Relaxed structures from a DFT study of SiMeCl3 adsorbed on Si0.5Ge0.5(100)-(2×1), with one H on each dimer atom

They can include metastable forms and reference structures, such as a clean host or a free molecule. Learned potentials proposed many of the starting structures, and made any amorphous part.

A slab (CCl3Ge28H27Si29), relaxed in r2SCAN+rVV10 with the first 32 atoms held:
88
Lattice="11.0667 0 0 0 11.0667 0 0 0 32" pbc="T T F"
H 3.598 0.842 5.015
H 9.121 0.841 5.006
H 4.704 1.916 5.021
H 10.257 1.954 5.036
H 0.807 3.582 5.037
H 6.372 3.599 5.017
H 1.93 4.685 5.029
H 7.483 4.721 5.046
H 9.133 6.326 5.044
H 3.584 6.371 5
H 4.724 7.489 5.036
H 10.237 7.505 5.044
H 0.831 9.102 5.049
H 6.342 9.119 5.042
H 1.928 10.234 5.017
H 7.467 10.225 5.018
Ge 2.767 0 5.959
Ge 8.3 0 5.959
Si 0 2.767 5.959
Ge 5.533 2.767 5.959
Ge 2.767 5.533 5.959
Si 8.3 5.533 5.959
Si 0 8.3 5.959
Si 5.533 8.3 5.959
Si 1.383 1.383 7.343
Ge 6.917 1.383 7.343
Si 4.15 4.15 7.343
Ge 9.683 4.15 7.343
Si 1.383 6.917 7.343
Si 6.917 6.917 7.343
Ge 4.15 9.683 7.343
Ge 9.683 9.683 7.343
Si 2.724 2.807 8.677
Si 0.051 5.512 8.704
Ge 5.532 5.533 8.72
Ge 2.753 8.277 8.741
Si 8.259 8.302 8.689
Si 5.548 11.048 8.715
Ge 11.065 0.047 8.759
Ge 8.333 2.741 8.786
Ge 4.117 1.385 9.988
Ge 9.666 6.899 9.988
Si 1.367 4.127 10.14
Si 6.933 4.163 10.058
Si 1.396 9.703 10.054
Si 9.722 1.405 10.228
Ge 4.156 6.913 10.219
Ge 6.906 9.667 10.167
Ge 5.534 2.779 11.364
Si 8.279 5.541 11.357
Ge 11.056 8.325 11.361
Si 2.765 11.057 11.358
Si 0.04 2.767 11.592
Ge 2.727 5.488 11.626
Si 5.531 8.3 11.629
Ge 8.346 11.066 11.623
Si 1.463 1.287 12.835
Si 6.978 6.837 12.833
Si 4.081 9.767 12.827
Ge 6.837 1.439 12.92
Ge 9.63 4.24 12.862
Ge 1.284 6.99 12.935
Si 9.782 9.619 12.899
Ge 4.225 4.071 12.959
Si 5.016 0.437 14.09
Ge 3.287 2.15 14.144
Si 6.066 5.079 14.115
Si 10.494 6.083 14.119
Ge 8.776 7.807 14.096
Ge 2.267 8.88 14.126
Si 0.508 10.59 14.075
Ge 7.772 3.322 14.162
H 5.368 0.024 15.481
H 5.735 5.498 15.509
H 10.781 5.737 15.536
H 8.359 8.171 15.53
H 0.158 10.987 15.471
H 2.915 2.437 15.601
H 8.166 2.975 15.607
H 2.67 8.548 15.572
Cl 2.575 5.333 16.429
Cl 0.178 3.006 16.598
Si 1.365 4.266 17.685
H 10.773 6.013 18.033
C 0.333 5.407 18.689
Cl 2.561 3.122 18.879
H 0.97 6.068 19.277
H 10.758 4.838 19.363

A slab (CCl3Ge28H27Si29), relaxed in r2SCAN+rVV10 with the first 32 atoms held:
88
Lattice="11.0667 0 0 0 11.0667 0 0 0 32" pbc="T T F"
H 3.598 0.842 5.015
H 9.121 0.841 5.006
H 4.704 1.916 5.021
H 10.257 1.954 5.036
H 0.807 3.582 5.037
H 6.372 3.599 5.017
H 1.93 4.685 5.029
H 7.483 4.721 5.046
H 9.133 6.326 5.044
H 3.584 6.371 5
H 4.724 7.489 5.036
H 10.237 7.505 5.044
H 0.831 9.102 5.049
H 6.342 9.119 5.042
H 1.928 10.234 5.017
H 7.467 10.225 5.018
Ge 2.767 0 5.959
Ge 8.3 0 5.959
Si 0 2.767 5.959
Ge 5.533 2.767 5.959
Ge 2.767 5.533 5.959
Si 8.3 5.533 5.959
Si 0 8.3 5.959
Si 5.533 8.3 5.959
Si 1.383 1.383 7.343
Ge 6.917 1.383 7.343
Si 4.15 4.15 7.343
Ge 9.683 4.15 7.343
Si 1.383 6.917 7.343
Si 6.917 6.917 7.343
Ge 4.15 9.683 7.343
Ge 9.683 9.683 7.343
Si 2.724 2.807 8.677
Si 0.051 5.511 8.704
Ge 5.533 5.532 8.72
Ge 2.753 8.277 8.741
Si 8.259 8.302 8.689
Si 5.549 11.047 8.715
Ge 11.065 0.046 8.759
Ge 8.334 2.741 8.786
Ge 4.118 1.384 9.987
Ge 9.667 6.898 9.989
Si 1.368 4.127 10.14
Si 6.934 4.163 10.058
Si 1.396 9.702 10.054
Si 9.722 1.405 10.228
Ge 4.157 6.912 10.22
Ge 6.906 9.666 10.168
Ge 5.535 2.778 11.364
Si 8.281 5.54 11.358
Ge 11.057 8.324 11.362
Si 2.767 11.056 11.356
Si 0.041 2.766 11.591
Ge 2.728 5.487 11.627
Si 5.532 8.299 11.63
Ge 8.347 11.064 11.623
Si 1.464 1.286 12.833
Si 6.98 6.837 12.833
Si 4.082 9.766 12.827
Ge 6.838 1.438 12.92
Ge 9.632 4.239 12.863
Ge 1.285 6.988 12.937
Si 9.783 9.618 12.9
Ge 4.227 4.07 12.96
Si 5.017 0.436 14.09
Ge 3.287 2.149 14.143
Si 6.069 5.077 14.115
Si 10.497 6.08 14.124
Ge 8.778 7.805 14.097
Ge 2.268 8.879 14.126
Si 0.509 10.59 14.074
Ge 7.775 3.32 14.162
H 5.368 0.023 15.481
H 5.741 5.496 15.509
H 10.782 5.735 15.543
H 8.36 8.169 15.532
H 0.159 10.989 15.469
H 2.913 2.433 15.6
H 8.169 2.972 15.607
H 2.672 8.551 15.572
Cl 2.607 5.352 16.399
Cl 0.208 3.041 16.675
Si 1.47 4.271 17.711
H 10.916 6.022 18.201
Cl 2.729 3.095 18.805
C 0.516 5.4 18.801
H 1.196 6.048 19.355
H 10.985 4.825 19.508

A slab (CCl3Ge28H27Si29), relaxed in r2SCAN+rVV10 with the first 32 atoms held:
88
Lattice="11.0667 0 0 0 11.0667 0 0 0 32" pbc="T T F"
H 3.598 0.842 5.015
H 9.121 0.841 5.006
H 4.704 1.916 5.021
H 10.257 1.954 5.036
H 0.807 3.582 5.037
H 6.372 3.599 5.017
H 1.93 4.685 5.029
H 7.483 4.721 5.046
H 9.133 6.326 5.044
H 3.584 6.371 5
H 4.724 7.489 5.036
H 10.237 7.505 5.044
H 0.831 9.102 5.049
H 6.342 9.119 5.042
H 1.928 10.234 5.017
H 7.467 10.225 5.018
Ge 2.767 0 5.959
Ge 8.3 0 5.959
Si 0 2.767 5.959
Ge 5.533 2.767 5.959
Ge 2.767 5.533 5.959
Si 8.3 5.533 5.959
Si 0 8.3 5.959
Si 5.533 8.3 5.959
Si 1.383 1.383 7.343
Ge 6.917 1.383 7.343
Si 4.15 4.15 7.343
Ge 9.683 4.15 7.343
Si 1.383 6.917 7.343
Si 6.917 6.917 7.343
Ge 4.15 9.683 7.343
Ge 9.683 9.683 7.343
Si 2.724 2.807 8.677
Si 0.05 5.512 8.705
Ge 5.532 5.533 8.72
Ge 2.753 8.277 8.741
Si 8.259 8.302 8.689
Si 5.548 11.047 8.715
Ge 11.065 0.047 8.759
Ge 8.333 2.741 8.786
Ge 4.117 1.385 9.987
Ge 9.666 6.898 9.989
Si 1.367 4.128 10.14
Si 6.934 4.164 10.058
Si 1.395 9.701 10.054
Si 9.721 1.405 10.228
Ge 4.156 6.913 10.219
Ge 6.906 9.666 10.168
Ge 5.535 2.779 11.363
Si 8.28 5.54 11.359
Ge 11.056 8.324 11.363
Si 2.765 11.056 11.356
Si 0.038 2.768 11.591
Ge 2.724 5.49 11.626
Si 5.531 8.299 11.63
Ge 8.347 11.064 11.623
Si 1.46 1.285 12.831
Si 6.98 6.838 12.834
Si 4.08 9.765 12.826
Ge 6.839 1.44 12.919
Ge 9.632 4.242 12.865
Ge 1.281 6.987 12.938
Si 9.781 9.617 12.901
Ge 4.227 4.074 12.956
Si 5.016 0.437 14.086
Ge 3.286 2.151 14.133
Si 6.067 5.078 14.115
Si 10.496 6.08 14.131
Ge 8.777 7.805 14.1
Ge 2.267 8.878 14.126
Si 0.508 10.588 14.075
Ge 7.774 3.322 14.162
H 5.362 0.03 15.481
H 5.734 5.495 15.509
H 10.781 5.735 15.548
H 8.355 8.173 15.531
H 0.158 10.989 15.47
H 2.908 2.436 15.59
H 8.166 2.972 15.607
H 2.672 8.548 15.572
Cl 2.57 5.343 16.428
Cl 0.175 3.015 16.619
Si 1.443 4.202 17.697
H 3.129 2.504 18.131
C 2.532 3.171 18.755
Cl 0.308 5.464 18.83
H 3.204 3.805 19.334
H 1.932 2.57 19.44
